Relaxed structures from a DFT study of the aqueous cleavage of the Ge-H bond of GeH(GeH3)F-H (a cluster model of germanium) by HF; 3 further explicit waters

They can include metastable forms and fragments. Learned potentials proposed many of the starting structures.

The reactants' complex (2 F, 2 Ge, 12 H and 3 O atoms, singlet), relaxed in B3LYP-D4 in a continuum of water:
19
pbc="F F F"
F -1.917 1.936 0.054
Ge -1.492 1.776 -1.725
Ge 0.733 0.783 -1.781
H -2.653 0.915 -2.25
F -1.393 -2.126 0.909
O 1.612 -0.037 1.913
O -1.081 0.063 1.832
O 1.348 -2.57 0.83
H -1.602 3.235 -2.198
H 1.269 0.906 -3.218
H 1.647 1.557 -0.816
H 0.655 -0.695 -1.373
H -1.382 0.757 1.206
H 1.994 0.555 1.246
H 1.641 -0.936 1.501
H -0.088 0.146 1.884
H -1.292 -1.165 1.297
H 0.369 -2.535 0.785
H 1.634 -2.566 -0.097

The products' complex (2 F, 2 Ge, 12 H and 3 O atoms, singlet), relaxed in B3LYP-D4 in a continuum of water:
19
pbc="F F F"
F 0.596 1.767 0.844
Ge -0.625 0.51 1.32
Ge 0.049 -1.734 0.65
H -2.975 -1.535 2.238
F -0.086 0.544 3.079
O -1.312 0.737 -0.989
O 0.703 0.136 -2.692
O 2.583 1.194 -0.997
H -1.97 1.216 1.487
H -1.072 -2.348 -0.199
H 0.283 -2.549 1.931
H 1.346 -1.602 -0.159
H 1.457 0.501 -2.166
H -1.587 1.65 -1.165
H -0.601 0.543 -1.658
H 0.696 0.646 -3.517
H 1.953 1.404 -0.279
H -2.602 -1.591 2.899
H 3.164 0.512 -0.626

An intermediate (2 F, 2 Ge, 12 H and 3 O atoms, singlet), relaxed in B3LYP-D4 in a continuum of water:
19
pbc="F F F"
F -1.985 -1.709 -0.608
Ge -0.973 -0.275 -1.308
Ge -1.317 1.34 0.479
H 0.339 -1.054 -1.434
F 2.514 0.804 -0.348
O 0.61 1.437 -2.227
O -0.495 -2.031 1.673
O 1.916 -0.852 1.314
H -1.731 -0.075 -2.627
H -1.718 2.696 -0.135
H -2.447 0.846 1.402
H -0.03 1.52 1.3
H 2.221 0.098 0.325
H 1.354 1.341 -1.595
H 0.313 2.356 -2.135
H -1.114 -2.016 0.911
H -0.971 -1.578 2.386
H 2.516 -1.613 1.256
H 0.998 -1.237 1.371

An intermediate (2 F, 2 Ge, 12 H and 3 O atoms, singlet), relaxed in B3LYP-D4 in a continuum of water:
19
pbc="F F F"
F 1.602 -1.506 3.555
Ge 0.371 -1.122 2.154
Ge 1.992 -0.189 0.598
H -0.504 -0.191 3.006
F -1.139 -0.726 0.594
O -0.858 1.366 -2.312
O -1.535 1.768 0.058
O -0.62 -1.081 -1.908
H -0.101 -2.576 2.006
H 3.359 -0.001 1.287
H 2.183 -1.135 -0.606
H 1.516 1.176 0.067
H -1.395 0.827 0.372
H -1.594 1.549 -2.922
H -0.733 0.311 -2.243
H -1.158 1.644 -1.334
H -0.886 2.305 0.541
H 0.305 -1.367 -1.989
H -0.803 -1.05 -0.923
